Relaxed surfaces of Fe6SiB2 (Immm)

Miller indices refer to the conventional cell with roughly a = 6.7 Å, b = 6.9 Å, c = 7.6 Å. A slab's termination, or an adsorbate's site, needn't be the most stable one. Unless it was free, the lattice is the bulk crystal's, which may come from another functional.

A (110) slab with Fe12Si4 beyond the crystal's formula (16 B, 60 Fe and 12 Si atoms, net moment 144.3 μB), relaxed in r2SCAN:
88
Lattice="7.832 0 0 0 9.5845 0 0 0 26.5924" pbc="T T F"
Fe 6.018 1.494 7.219
Fe 5.73 6.286 7.219
Fe 6.03 3.922 7.846
Fe 5.718 8.715 7.846
Si 3.634 0.106 8.225
Fe 3.962 2.521 8.186
Si 0.282 4.898 8.225
Fe 7.786 7.314 8.186
Si 7.823 0.248 8.417
Si 3.925 5.041 8.417
Fe 7.769 2.631 8.966
Fe 3.979 7.423 8.966
Fe 1.966 1.216 9.521
Fe 1.95 6.008 9.521
Fe 5.782 1.232 9.569
Fe 5.966 6.024 9.569
Fe 2.493 3.624 9.848
Fe 1.423 8.416 9.848
Fe 5.225 3.586 10.006
Fe 6.523 8.378 10.006
B 3.868 1.988 10.308
B 0.048 6.78 10.308
Fe 7.798 4.639 10.73
Fe 3.95 9.431 10.73
B 0.87 2.686 10.871
B 6.897 2.684 10.92
B 3.046 7.478 10.871
B 4.851 7.476 10.92
Fe 7.824 0.75 10.982
Fe 3.924 5.542 10.982
B 3.883 3.419 11.62
B 0.033 8.211 11.62
Fe 2.497 1.8 11.873
Fe 5.281 1.795 11.922
Fe 1.419 6.592 11.873
Fe 6.467 6.587 11.922
Fe 1.956 4.182 12.196
Fe 1.96 8.975 12.196
Fe 5.85 4.16 12.285
Fe 5.898 8.953 12.285
Fe 7.823 2.702 12.819
Fe 3.925 7.494 12.819
Si 0 0.383 13.296
Si 3.916 0.383 13.296
Si 0 5.175 13.296
Si 3.916 5.175 13.296
Fe 3.907 2.856 13.773
Fe 0.009 7.648 13.773
Fe 1.934 1.397 14.307
Fe 1.982 6.19 14.307
Fe 5.872 1.375 14.397
Fe 5.876 6.168 14.397
Fe 1.365 3.763 14.67
Fe 6.413 3.758 14.719
Fe 2.551 8.555 14.67
Fe 5.335 8.55 14.719
B 7.799 2.139 14.972
B 3.949 6.931 14.972
Fe 0.008 0.016 15.611
Fe 3.908 4.808 15.611
B 2.981 2.874 15.672
B 4.786 2.872 15.722
B 0.935 7.666 15.672
B 6.962 7.664 15.722
Fe 3.882 0.919 15.862
Fe 0.034 5.711 15.862
B 7.784 3.57 16.285
B 3.964 8.362 16.285
Fe 1.309 1.972 16.586
Fe 2.607 6.764 16.586
Fe 6.409 1.934 16.744
Fe 5.339 6.726 16.744
Fe 1.866 4.326 17.023
Fe 2.05 9.118 17.023
Fe 5.882 4.342 17.071
Fe 5.866 9.134 17.071
Fe 3.853 2.927 17.626
Fe 0.063 7.719 17.626
Si 0.009 0.517 18.175
Si 3.907 5.309 18.175
Si 4.198 0.659 18.367
Fe 0.046 3.036 18.406
Si 7.55 5.452 18.367
Fe 3.87 7.829 18.406
Fe 2.114 1.635 18.747
Fe 1.802 6.428 18.747
Fe 2.102 4.064 19.373
Fe 1.814 8.856 19.373

A (110) slab with Fe12Si5 beyond the crystal's formula (14 B, 54 Fe and 12 Si atoms, net moment 126.8 μB), relaxed in r2SCAN:
80
Lattice="6.1888 0 0 -2.466 12.1294 0 0 0 25.7469" pbc="T T F"
Fe 3.093 9.902 7.462
Si 1.037 8.848 7.916
Fe -0.713 10.56 7.851
Si 2.525 3.241 7.966
Si 5.986 0.033 8.055
Si 4.927 6.179 8.291
Fe 4.095 1.513 8.538
Fe 2.994 7.803 8.673
Fe 0.717 4.513 8.848
Fe 0.356 2.138 9.041
Fe 2.865 5.419 9.137
Fe -0.958 8.467 9.121
Fe 4.677 3.913 9.196
Fe 1.508 11.187 9.173
Fe 0.749 6.805 9.377
Fe 1.773 0.209 9.515
Fe 3.794 10.306 9.67
B -0.301 10.319 10.019
Fe 2.576 2.875 10.298
B 4.664 2.31 10.439
B 3.492 0.946 10.469
Fe 1.384 9.021 10.489
Fe 5.555 0.401 10.563
Fe 4.432 6.58 10.641
B 2.384 7.089 10.565
B 3.473 8.487 10.609
B -0.15 5.212 10.75
Fe 0.213 3.186 11.228
Fe 1.879 5.191 11.271
B -1.424 11.242 11.269
Fe 4.232 4.209 11.639
Fe -1.011 9.111 11.607
Fe 0.709 11.329 11.587
Fe 1.628 1.143 11.739
Fe 0.536 7.108 11.878
Fe 2.981 10.198 11.985
Fe 4.083 1.728 12.341
Fe 2.865 7.754 12.533
Si 2.18 3.303 12.744
Si 5.892 0.242 12.873
Si 4.659 6.307 12.873
Si 0.95 9.31 13.003
Fe 0.265 4.86 13.214
Fe -0.953 10.885 13.406
Fe 0.149 2.415 13.762
Fe 2.594 5.506 13.869
Fe 1.503 11.471 14.008
Fe 4.141 3.503 14.14
Fe -1.101 8.405 14.108
Fe 2.421 1.285 14.16
B 4.554 1.372 14.478
Fe 1.251 7.423 14.476
Fe 2.917 9.428 14.519
B 3.281 7.402 14.997
B -0.343 4.127 15.137
Fe 4.887 6.034 15.106
Fe 0.042 0.083 15.184
B 0.746 5.524 15.181
Fe 1.746 3.593 15.257
B -1.534 10.304 15.308
B -0.362 11.668 15.277
Fe 0.554 9.739 15.449
B 3.431 2.295 15.728
Fe 5.525 2.308 16.077
Fe 3.823 0.276 16.232
Fe 2.382 5.809 16.37
Fe 1.622 1.426 16.574
Fe 4.088 4.147 16.626
Fe 0.265 7.194 16.61
Fe -1.547 8.701 16.551
Fe 2.774 10.475 16.706
Fe 2.413 8.101 16.899
Fe 0.136 4.811 17.073
Fe -0.965 11.101 17.209
Si 4.392 6.435 17.455
Si 5.799 0.451 17.692
Si 2.093 3.765 17.831
Si 0.605 9.373 17.781
Fe 3.843 2.054 17.896
Fe 0.037 2.712 18.285

A (110) slab with Fe14Si4 beyond the crystal's formula (16 B, 62 Fe and 12 Si atoms, net moment 150.2 μB), relaxed in r2SCAN:
90
Lattice="6.1888 0 0 2.466 12.1294 0 0 0 26.5924" pbc="T T F"
Fe 7.354 8.392 7.223
Fe 4.806 11.776 7.306
Fe 5.331 6.937 7.747
Si 5.133 9.275 7.799
Fe 2.968 10.025 7.757
Fe 4.212 1.357 7.904
Si 3.161 3.46 8.196
Fe 5.45 4.419 8.245
Fe 6.884 10.798 8.206
Si 0.151 0.192 8.413
Si 1.416 6.245 8.418
Fe 3.28 7.852 8.883
Fe 2.031 1.597 8.987
Fe 3.485 5.391 9.494
Fe 5.852 2.305 9.602
Fe 7.035 8.449 9.562
Fe 4.656 11.301 9.629
Fe 1.255 4.198 9.772
Fe 4.378 0.299 9.987
Fe 5.668 6.324 9.957
Fe 2.369 10.345 9.994
B 5.289 4.29 10.358
B 6.482 10.384 10.363
Fe 3.635 2.938 10.665
Fe 4.843 9.027 10.689
B 3.902 7.101 10.846
B 2.657 1.006 10.934
B 1.532 2.399 10.889
Fe 1.829 6.566 10.92
B 2.748 8.489 10.874
Fe 0.576 0.487 11.021
B 6.409 5.197 11.585
B 7.6 11.291 11.664
Fe 6.038 3.117 11.933
Fe 4.226 5.275 11.896
Fe 7.233 9.165 11.934
Fe 5.463 11.333 11.964
Fe 2.038 4.198 12.165
Fe 5.742 7.203 12.21
Fe 4.496 1.146 12.265
Fe 3.234 10.249 12.25
Fe 2.082 1.726 12.839
Fe 3.333 7.783 12.78
Si 1.541 6.308 13.247
Si 0.284 0.241 13.346
Si 4.007 3.275 13.296
Si 5.24 9.339 13.296
Fe 5.933 4.823 13.754
Fe 7.147 10.895 13.812
Fe 3.518 5.403 14.327
Fe 7.246 8.43 14.342
Fe 5.977 2.351 14.427
Fe 4.739 11.476 14.383
Fe 5.018 7.345 14.628
Fe 3.789 1.275 14.697
Fe 1.977 3.432 14.659
Fe 3.247 9.513 14.658
B 2.881 7.388 14.929
B 1.606 1.352 15.008
Fe 1.25 6.062 15.571
B 6.483 4.15 15.703
B 5.357 5.543 15.659
B 7.732 10.189 15.719
B 6.579 11.578 15.746
Fe 2.462 12.112 15.672
Fe 4.38 3.611 15.928
Fe 5.638 9.652 15.903
B 2.725 2.259 16.234
B 3.999 8.294 16.229
Fe 2.347 0.225 16.635
Fe 3.636 6.25 16.606
Fe 1.923 8.333 16.599
Fe 0.57 2.351 16.821
Fe 2.162 4.244 16.99
Fe 5.824 7.378 16.963
Fe 3.445 10.229 17.031
Fe 4.529 1.158 17.099
Fe 5.983 4.953 17.605
Fe 7.201 10.827 17.709
Si 0.41 0.304 18.175
Si 1.675 6.357 18.179
Fe 2.564 2.13 18.348
Si 4.853 3.089 18.397
Fe 3.596 7.88 18.386
Fe 3.802 5.192 18.688
Fe 7.512 8.653 18.835
Si 5.348 9.403 18.793
Fe 5.149 11.741 18.846
Fe 5.674 6.902 19.287
Fe 3.126 10.287 19.37

A (111) slab with H added as an adsorbate (20 B, 60 Fe, 1 H and 10 Si atoms, net moment 115.8 μB), relaxed in RPBE with the first 50 atoms held:
91
Lattice="9.652 0 0 4.6918 9.1343 0 0 0 23.5106" pbc="T T F"
B 6.442 8.298 5.941
B 12.125 7.057 5.999
Si 4.558 3.089 6.051
Fe 7.011 3.611 6.175
Fe 3.413 0.545 6.282
Fe 0.95 1.061 6.305
Fe 5.827 1.088 6.347
Si 9.606 3.326 6.326
Fe 11.02 5.368 6.286
Fe 3.845 5.425 6.441
B 7.967 7.587 6.449
Fe 4.344 7.942 6.353
Fe 6.286 6.336 6.493
Fe 10.112 7.784 6.519
Fe 8.577 5.56 6.668
B 12.034 8.674 6.685
Fe 8.21 1.434 6.927
Fe 2.383 3.09 6.871
B 6.585 2.328 7.95
B 2.474 1.276 7.975
Fe 6.29 8.518 8.031
Fe 5.803 4.348 8.149
Fe 12.026 6.877 8.076
Fe 4.421 2.078 8.334
Fe 8.202 3.692 8.363
Fe 10.565 4.382 8.432
Si 4.845 6.566 8.43
Fe 10.188 1.958 8.549
Si 9.683 6.575 8.477
Fe 8.682 8.741 8.491
Fe 6.425 0.292 8.555
Fe 13.51 8.829 8.595
Fe 3.353 4.685 8.906
Fe 7.338 6.282 8.872
B 2.476 2.797 8.953
B 8.018 1.659 9.067
Fe 6.369 2.68 10.02
B 7.312 4.533 10.042
B 11.401 5.672 9.953
Fe 2.476 0.995 10.081
Fe 13.044 7 10.368
Fe 5.817 7.704 10.372
Fe 10.645 7.653 10.371
Si 4.96 0.745 10.505
Si 9.786 0.745 10.505
Fe 5.363 5.241 10.521
Fe 9.25 5.385 10.489
Fe 8.796 2.921 10.639
Fe 3.967 2.972 10.64
Fe 11.22 3.625 10.643
Fe 7.449 0.49 10.924
B 7.301 6.092 10.97
Fe 8.245 7.944 10.993
B 3.207 4.954 11.057
B 6.596 8.973 11.938
Fe 7.266 4.334 12.149
Fe 11.26 5.942 12.103
B 12.133 7.83 12.056
Fe 1.111 1.803 12.403
Fe 3.505 1.196 12.458
Fe 5.94 1.887 12.474
Fe 14.07 8.671 12.462
Si 4.921 4.028 12.552
Si 9.775 4.061 12.58
Fe 4.055 6.245 12.568
Fe 6.408 6.944 12.643
Fe 10.192 8.548 12.68
Fe 2.593 3.751 12.946
Fe 8.801 6.273 12.863
B 7.439 0.218 13.044
Fe 8.323 2.109 12.978
B 8.029 8.301 13.067
Fe 1.695 0.067 14.071
Fe 12.221 7.526 14.132
B 2.577 1.954 14.311
Fe 6.038 5.106 14.323
B 6.692 3.088 14.36
Fe 4.497 2.84 14.546
Fe 8.356 4.321 14.522
Fe 10.272 2.68 14.649
Fe 10.785 5.196 14.573
Fe 4.063 0.39 14.691
Fe 8.947 0.439 14.713
Fe 6.499 1.012 14.72
Fe 3.602 5.252 14.721
Si 4.991 7.315 14.691
Fe 7.589 7.031 14.835
Si 10.037 7.511 14.921
B 8.175 2.356 15.047
B 2.482 3.568 15.022
H 5.032 1.499 15.625

A (111) slab with H added as an adsorbate (20 B, 60 Fe, 1 H and 10 Si atoms, net moment 115.1 μB), relaxed in RPBE with the first 50 atoms held:
91
Lattice="9.652 0 0 4.6918 9.1343 0 0 0 23.5106" pbc="T T F"
B 6.442 8.298 5.941
B 12.125 7.057 5.999
Si 4.558 3.089 6.051
Fe 7.011 3.611 6.175
Fe 3.413 0.545 6.282
Fe 0.95 1.061 6.305
Fe 5.827 1.088 6.347
Si 9.606 3.326 6.326
Fe 11.02 5.368 6.286
Fe 3.845 5.425 6.441
B 7.967 7.587 6.449
Fe 4.344 7.942 6.353
Fe 6.286 6.336 6.493
Fe 10.112 7.784 6.519
Fe 8.577 5.56 6.668
B 12.034 8.674 6.685
Fe 8.21 1.434 6.927
Fe 2.383 3.09 6.871
B 6.585 2.328 7.95
B 2.474 1.276 7.975
Fe 6.29 8.518 8.031
Fe 5.803 4.348 8.149
Fe 12.026 6.877 8.076
Fe 4.421 2.078 8.334
Fe 8.202 3.692 8.363
Fe 10.565 4.382 8.432
Si 4.845 6.566 8.43
Fe 10.188 1.958 8.549
Si 9.683 6.575 8.477
Fe 8.682 8.741 8.491
Fe 6.425 0.292 8.555
Fe 13.51 8.829 8.595
Fe 3.353 4.685 8.906
Fe 7.338 6.282 8.872
B 2.476 2.797 8.953
B 8.018 1.659 9.067
Fe 6.369 2.68 10.02
B 7.312 4.533 10.042
B 11.401 5.672 9.953
Fe 2.476 0.995 10.081
Fe 13.044 7 10.368
Fe 5.817 7.704 10.372
Fe 10.645 7.653 10.371
Si 4.96 0.745 10.505
Si 9.786 0.745 10.505
Fe 5.363 5.241 10.521
Fe 9.25 5.385 10.489
Fe 8.796 2.921 10.639
Fe 3.967 2.972 10.64
Fe 11.22 3.625 10.643
Fe 7.444 0.493 10.92
B 7.3 6.091 10.966
Fe 8.25 7.94 10.989
B 3.207 4.954 11.062
B 6.6 8.964 11.942
Fe 7.273 4.336 12.137
Fe 11.254 5.946 12.116
B 12.145 7.822 12.077
Fe 1.116 1.794 12.405
Fe 3.504 1.185 12.455
Fe 5.93 1.881 12.528
Si 4.931 4.057 12.526
Fe 14.077 8.674 12.464
Si 9.775 4.054 12.576
Fe 4.032 6.244 12.588
Fe 6.402 6.937 12.636
Fe 10.2 8.543 12.67
Fe 2.6 3.738 12.927
Fe 8.787 6.257 12.862
B 7.443 0.227 13.011
Fe 8.336 2.102 12.961
B 8.032 8.285 13.061
Fe 1.714 0.061 14.084
Fe 12.229 7.57 14.202
B 2.601 1.941 14.319
Fe 6.039 5.057 14.338
Fe 4.522 2.831 14.48
B 6.671 3.036 14.524
Fe 8.346 4.304 14.517
Fe 10.291 2.666 14.646
Fe 10.793 5.166 14.558
Fe 4.114 0.388 14.656
Fe 8.984 0.436 14.719
Fe 6.55 0.957 14.743
Fe 3.603 5.251 14.725
Si 5.013 7.295 14.664
Fe 7.558 7.004 14.83
Si 9.985 7.443 14.861
B 8.203 2.341 15.047
B 2.512 3.555 15.006
H 12.257 8.801 15.496

A (111) slab with O added as an adsorbate (20 B, 60 Fe, 1 O and 10 Si atoms, net moment 115 μB), relaxed in RPBE with the first 50 atoms held:
91
Lattice="9.652 0 0 4.6918 9.1343 0 0 0 23.5106" pbc="T T F"
B 6.442 8.298 5.941
B 12.125 7.057 5.999
Si 4.558 3.089 6.051
Fe 7.011 3.611 6.175
Fe 3.413 0.545 6.282
Fe 0.95 1.061 6.305
Fe 5.827 1.088 6.347
Si 9.606 3.326 6.326
Fe 11.02 5.368 6.286
Fe 3.845 5.425 6.441
B 7.967 7.587 6.449
Fe 4.344 7.942 6.353
Fe 6.286 6.336 6.493
Fe 10.112 7.784 6.519
Fe 8.577 5.56 6.668
B 12.034 8.674 6.685
Fe 8.21 1.434 6.927
Fe 2.383 3.09 6.871
B 6.585 2.328 7.95
B 2.474 1.276 7.975
Fe 6.29 8.518 8.031
Fe 5.803 4.348 8.149
Fe 12.026 6.877 8.076
Fe 4.421 2.078 8.334
Fe 8.202 3.692 8.363
Fe 10.565 4.382 8.432
Si 4.845 6.566 8.43
Fe 10.188 1.958 8.549
Si 9.683 6.575 8.477
Fe 8.682 8.741 8.491
Fe 6.425 0.292 8.555
Fe 13.51 8.829 8.595
Fe 3.353 4.685 8.906
Fe 7.338 6.282 8.872
B 2.476 2.797 8.953
B 8.018 1.659 9.067
Fe 6.369 2.68 10.02
B 7.312 4.533 10.042
B 11.401 5.672 9.953
Fe 2.476 0.995 10.081
Fe 13.044 7 10.368
Fe 5.817 7.704 10.372
Fe 10.645 7.653 10.371
Si 4.96 0.745 10.505
Si 9.786 0.745 10.505
Fe 5.363 5.241 10.521
Fe 9.25 5.385 10.489
Fe 8.796 2.921 10.639
Fe 3.967 2.972 10.64
Fe 11.22 3.625 10.643
Fe 7.447 0.488 10.928
B 7.3 6.091 10.97
Fe 8.245 7.947 11
B 3.202 4.958 11.057
B 6.599 8.975 11.944
Fe 7.264 4.322 12.148
Fe 11.248 5.946 12.088
B 12.127 7.834 12.065
Fe 1.142 1.8 12.373
Fe 3.542 1.172 12.481
Fe 5.953 1.898 12.452
Fe 14.055 8.674 12.471
Si 4.936 4.028 12.578
Si 9.793 4.056 12.567
Fe 4.023 6.241 12.593
Fe 6.382 6.945 12.63
Fe 10.19 8.536 12.71
Fe 8.775 6.26 12.835
Fe 8.358 2.099 12.948
Fe 2.626 3.737 12.923
B 7.433 0.23 13.062
B 8.014 8.286 13.082
Fe 1.685 0.069 14.067
B 6.818 3.195 14.116
B 2.572 1.943 14.243
Fe 12.172 7.515 14.155
Fe 6.059 5.153 14.312
Fe 8.437 4.418 14.522
Fe 10.878 5.137 14.515
Fe 10.307 2.669 14.62
Fe 4.474 2.805 14.582
Fe 8.951 0.468 14.719
Fe 6.574 1.2 14.73
Si 4.95 7.337 14.695
Fe 4.06 0.289 14.757
Fe 3.657 5.224 14.754
Fe 7.496 7.077 14.843
Si 9.922 7.278 14.847
B 8.234 2.439 14.997
B 2.511 3.538 15.006
O 5.092 1.482 15.807

A (111) slab (20 B, 60 Fe and 10 Si atoms, net moment 115.8 μB), relaxed in RPBE with the first 50 atoms held:
90
Lattice="9.652 0 0 4.6918 9.1343 0 0 0 23.5106" pbc="T T F"
B 6.442 8.298 5.941
B 12.125 7.057 5.999
Si 4.558 3.089 6.051
Fe 7.011 3.611 6.175
Fe 3.413 0.545 6.282
Fe 0.95 1.061 6.305
Fe 5.827 1.088 6.347
Si 9.606 3.326 6.326
Fe 11.02 5.368 6.286
Fe 3.845 5.425 6.441
B 7.967 7.587 6.449
Fe 4.344 7.942 6.353
Fe 6.286 6.336 6.493
Fe 10.112 7.784 6.519
Fe 8.577 5.56 6.668
B 12.034 8.674 6.685
Fe 8.21 1.434 6.927
Fe 2.383 3.09 6.871
B 6.585 2.328 7.95
B 2.474 1.276 7.975
Fe 6.29 8.518 8.031
Fe 5.803 4.348 8.149
Fe 12.026 6.877 8.076
Fe 4.421 2.078 8.334
Fe 8.202 3.692 8.363
Fe 10.565 4.382 8.432
Si 4.845 6.566 8.43
Fe 10.188 1.958 8.549
Si 9.683 6.575 8.477
Fe 8.682 8.741 8.491
Fe 6.425 0.292 8.555
Fe 13.51 8.829 8.595
Fe 3.353 4.685 8.906
Fe 7.338 6.282 8.872
B 2.476 2.797 8.953
B 8.018 1.659 9.067
Fe 6.369 2.68 10.02
B 7.312 4.533 10.042
B 11.401 5.672 9.953
Fe 2.476 0.995 10.081
Fe 13.044 7 10.368
Fe 5.817 7.704 10.372
Fe 10.645 7.653 10.371
Si 4.96 0.745 10.505
Si 9.786 0.745 10.505
Fe 5.363 5.241 10.521
Fe 9.25 5.385 10.489
Fe 8.796 2.921 10.639
Fe 3.967 2.972 10.64
Fe 11.22 3.625 10.643
Fe 7.444 0.496 10.929
B 7.301 6.093 10.968
Fe 8.244 7.945 10.99
B 3.211 4.953 11.057
B 6.595 8.968 11.943
Fe 7.275 4.343 12.139
Fe 11.26 5.941 12.105
B 12.137 7.829 12.057
Fe 1.103 1.797 12.415
Fe 3.497 1.199 12.456
Fe 5.931 1.884 12.519
Si 4.931 4.05 12.534
Fe 14.076 8.667 12.461
Si 9.767 4.059 12.58
Fe 4.049 6.243 12.577
Fe 6.411 6.935 12.646
Fe 10.193 8.547 12.676
Fe 2.587 3.749 12.933
Fe 8.811 6.278 12.862
B 7.447 0.215 13.036
Fe 8.323 2.107 12.978
B 8.029 8.299 13.06
Fe 1.712 0.059 14.083
Fe 12.232 7.536 14.138
B 2.58 1.952 14.324
Fe 6.039 5.066 14.341
Fe 4.503 2.842 14.491
Fe 8.33 4.291 14.518
B 6.649 3.039 14.555
Fe 10.769 5.2 14.569
Fe 4.095 0.403 14.663
Fe 8.972 0.43 14.705
Fe 6.51 0.948 14.726
Fe 10.271 2.683 14.656
Fe 3.595 5.257 14.723
Si 5.008 7.299 14.683
Fe 7.603 7.016 14.835
B 2.489 3.569 15.011
Si 10.057 7.536 14.957
B 8.173 2.327 15.068
